Relaxed surfaces of Ba2TaHgO6 (Fm-3m)

Miller indices refer to the conventional cell with roughly a = 8.4 Å. A slab's termination, or an adsorbate's site, needn't be the most stable one. Unless it was free, the lattice is the bulk crystal's, which may come from another functional.

A (331) slab (12 Ba, 6 Hg, 36 O and 6 Ta atoms), relaxed in r2SCAN+rVV10 with the first 24 atoms held:
60
Lattice="5.9387 0 0 2.9694 12.9432 0 0 0 27.3607" pbc="T T F"
O 2.969 4.214 11.634
Ba 5.939 4.087 11.664
O 4.546 10.58 11.754
O 7.331 10.58 11.754
Hg 2.969 2.044 12.146
O 1.577 6.45 12.538
O 4.362 6.45 12.538
Ba 0 0 12.627
O 5.939 12.816 12.657
Ta 5.939 10.9 13.109
Ba 2.969 8.856 13.591
O 5.939 8.983 13.561
O 1.393 2.405 13.68
O 4.546 2.405 13.68
Hg 5.939 6.812 14.072
O 4.546 11.219 14.464
O 7.331 11.219 14.464
O 5.939 4.642 14.584
Ba 2.969 4.769 14.554
Ta 5.939 2.725 15.036
Ba 2.969 0.681 15.517
O 5.939 0.808 15.488
O 4.362 7.174 15.607
O 7.516 7.174 15.607
O 6.433 2.88 8.083
O 4.238 1.098 8.21
Hg 5.744 4.784 8.563
O 7.183 9.335 8.663
O 5.966 9.861 8.66
Ba 2.907 3.297 8.899
Ta 5.819 1.255 9.166
O 3.129 12.322 9.507
O 1.562 5.672 9.842
O 4.468 5.814 9.794
Ba 5.949 12.234 9.859
Hg 2.97 10.155 10.137
O 1.662 1.561 10.155
O 4.927 1.87 10.665
O 3.011 8.06 10.744
Ba 5.913 8.091 10.809
Ta 2.916 6.142 11.152
Hg 2.967 11.636 16.073
O 1.469 2.875 16.319
Ba 5.951 9.394 16.334
O 2.974 9.528 16.507
O 4.577 3.025 16.563
Ta 3.019 7.575 17.073
O 3.172 5.62 17.31
O 6.744 11.687 17.462
Ba 6.011 5.738 17.553
Hg 2.961 3.532 17.947
O 7.496 7.916 18.249
O 4.381 8.049 18.28
Ba 6.024 1.7 18.418
O 3.313 1.268 18.847
O 4.091 12.116 18.797
O 1.259 3.84 19.02
Ta 5.939 12.38 18.978
Ba 2.712 9.931 19.407
O 6.733 11.47 20.338

A (331) slab (12 Ba, 6 Hg, 36 O and 6 Ta atoms), relaxed in r2SCAN+rVV10 with the first 24 atoms held:
60
Lattice="5.9387 0 0 2.9694 12.9432 0 0 0 27.271" pbc="T T F"
O 2.969 2.852 11.634
Ba 5.939 2.725 11.664
O 4.546 9.218 11.754
O 7.331 9.218 11.754
Hg 2.969 0.681 12.146
O 1.577 5.088 12.538
O 4.362 5.088 12.538
Ba 2.969 11.581 12.627
O 5.939 11.454 12.657
Ta 5.939 9.537 13.109
Ba 2.969 7.493 13.591
O 5.939 7.62 13.561
O 1.393 1.043 13.68
O 4.546 1.043 13.68
Hg 5.939 5.45 14.072
O 4.546 9.857 14.464
O 7.331 9.857 14.464
O 5.939 3.279 14.584
Ba 2.969 3.406 14.554
Ta 5.939 1.362 15.036
Ba 5.939 12.262 15.517
O 2.969 12.389 15.488
O 1.577 5.812 15.607
O 4.362 5.812 15.607
O 4.536 12.358 8.17
O 7.342 12.358 8.17
O 5.939 1.624 8.256
O 5.287 8.243 8.513
O 6.59 8.243 8.513
Ba 2.969 1.49 8.605
Hg 5.939 3.63 8.593
Ta 2.969 12.664 9.102
Ba 5.939 10.753 9.702
O 1.514 4.542 9.848
O 4.425 4.542 9.848
O 2.969 10.861 9.898
Hg 2.969 8.761 10.156
O 1.188 0.447 10.717
O 4.751 0.447 10.717
Ba 5.939 6.72 10.85
O 2.969 6.763 10.807
Ta 2.969 4.771 11.108
Hg 2.969 10.219 15.985
Ba 5.939 8.059 16.309
O 1.37 1.559 16.511
O 4.569 1.559 16.511
O 2.969 8.108 16.581
Ta 2.969 6.163 17.055
Ba 5.939 4.438 17.32
O 2.969 4.161 17.459
Ba 5.939 0.091 18.103
Hg 2.969 2.182 18.076
O 4.453 10.677 18.1
O 7.425 10.677 18.1
O 1.553 6.587 18.268
O 4.386 6.587 18.268
O 2.969 0.195 19.008
Ta 5.939 11.214 19.072
Ba 2.969 8.566 19.23
O 5.939 10.317 20.619

A (311) slab (10 Ba, 5 Hg, 30 O and 5 Ta atoms), relaxed in r2SCAN+rVV10 with the first 16 atoms held:
50
Lattice="5.9387 0 0 -2.9694 9.8483 0 0 0 28.4614" pbc="T T F"
Ta 2.969 0.895 12.371
O 1.577 2.155 12.965
O 4.362 2.155 12.965
Ba 0 7.162 13.004
O 2.969 7.107 13.122
Hg 0 3.581 13.637
O 2.969 0.056 14.152
Ba 0 0 14.27
O 1.577 5.007 14.309
O 4.362 5.007 14.309
Ta 2.969 6.267 14.903
Ba 2.969 2.686 15.536
O -1.577 7.527 15.497
O 1.577 7.527 15.497
O 0 2.63 15.654
Hg 0 8.953 16.169
O 4.168 1.206 8.143
Ba 3.09 6.287 8.212
O 0.335 6.479 8.217
Hg 2.895 2.678 8.423
O 1.62 4.134 9.09
O 4.595 4.337 9.26
Ba 0.153 8.935 9.294
O 3.15 8.765 9.357
Ta 0.138 5.358 9.751
Ba -0.064 1.734 10.379
O 1.911 6.464 10.539
O 2.786 1.691 10.62
O -0.896 6.706 10.622
Hg 3.085 7.979 11.215
O 0.261 4.365 11.563
Ba 3.024 4.352 11.748
O 1.232 9.435 11.701
O -1.606 9.456 11.908
O 1.365 0.559 16.601
Ba 0.018 5.187 16.716
O 3.003 5.443 16.655
O 4.507 0.463 16.969
Ta 0.043 1.754 17.598
O 1.546 2.949 18.032
Ba 2.87 8.031 17.954
O 4.591 2.991 18.109
O -0.431 8.116 18.312
Hg 2.969 4.469 18.858
O 0.225 0.678 19.118
O 1.254 6.033 19.163
Ba 2.948 0.765 19.341
O -1.802 6.093 19.805
Ta -0.175 7.032 19.802
O 0.182 8.385 20.953

A (210) slab (12 Ba, 6 Hg, 36 O and 6 Ta atoms), relaxed in r2SCAN+rVV10 with the first 24 atoms held:
60
Lattice="8.3987 0 0 -4.1993 9.39 0 0 0 27.068" pbc="T T F"
O 0 1.761 11.598
O 4.199 1.995 11.714
Ba -2.1 6.573 11.656
Ba 2.1 6.573 11.656
O 4.199 8.509 12.478
Hg 0 3.756 12.595
O 2.23 3.756 12.595
Ta 4.199 3.756 12.595
O 6.169 3.756 12.595
O 0 8.393 12.712
Ba 2.1 0.939 13.534
Ba 6.299 0.939 13.534
O 4.199 5.517 13.476
O 0 5.751 13.592
O 4.199 2.875 14.356
O -1.969 7.512 14.473
Ta 0 7.512 14.473
O 1.969 7.512 14.473
Hg 4.199 7.512 14.473
O 0 2.759 14.59
Ba -2.1 4.695 15.412
Ba 2.1 4.695 15.412
O 0 9.273 15.354
O 0 0.117 15.47
O 0.272 6.557 7.131
Ba 2.042 8.294 8.134
Ta -0.2 5.613 8.607
O -2.098 5.331 8.708
Hg 4.255 5.574 8.679
O 0.197 3.817 8.924
O 2.256 5.74 8.91
O 4.481 0.786 9.011
O 8.019 0.753 9.047
Ba 2.274 2.699 9.779
Ba 6.385 2.645 9.854
O 4.25 7.576 9.953
O -0.006 6.73 10.107
Ta -4.055 9.32 10.649
O 2.09 0.05 10.776
Hg 0.044 9.266 10.781
O 4.226 4.57 10.861
O 2.103 9.154 10.993
O 2.096 2.114 16.075
O -0.027 6.698 16.207
O 6.309 1.828 16.292
Hg 4.156 2.002 16.287
Ta -0.145 1.948 16.419
O 4.206 4.538 16.961
O -0.05 3.692 17.115
Ba -2.186 8.623 17.213
Ba 1.926 8.569 17.289
O 0.379 1.125 18.021
O 3.918 1.092 18.057
O 4.002 7.451 18.144
O 1.943 5.528 18.158
Hg -0.056 5.694 18.389
O -2.102 5.937 18.36
Ta 4.399 5.655 18.461
Ba 2.158 2.974 18.934
O 3.927 4.711 19.937

A (110) slab (8 Ba, 4 Hg, 24 O and 4 Ta atoms), relaxed in r2SCAN+rVV10 with the first 16 atoms held:
40
Lattice="5.9387 0 0 0 8.3987 0 0 0 27.4932" pbc="T T F"
Hg 2.969 0 12.262
Ba 0 2.1 12.262
O 2.969 2.23 12.262
Ta 2.969 4.199 12.262
O 2.969 6.169 12.262
Ba 0 6.299 12.262
O 1.577 4.199 13.654
O 4.362 4.199 13.654
O 1.393 0 13.839
O 4.546 0 13.839
Ta 0 0 15.231
O 0 1.969 15.231
Ba 2.969 2.1 15.231
Hg 0 4.199 15.231
Ba 2.969 6.299 15.231
O 0 6.429 15.231
O 1.506 0 8.119
O 4.432 0 8.119
Ta 0 0 9.157
Hg 0 4.199 9.24
Ba 2.969 1.898 9.378
O 0 2.069 9.383
O 0 6.33 9.383
Ba 2.969 6.5 9.378
O 1.352 0 10.836
O 4.586 0 10.836
O 1.614 4.199 10.872
O 4.325 4.199 10.872
O 1.356 0 16.622
O 4.583 0 16.622
O 1.617 4.199 16.657
O 4.322 4.199 16.657
O 2.969 2.131 18.11
Ba 0 2.301 18.116
Ba 0 6.098 18.116
O 2.969 6.268 18.11
Hg 2.969 0 18.253
Ta 2.969 4.199 18.337
O 1.463 4.199 19.374
O 4.476 4.199 19.374
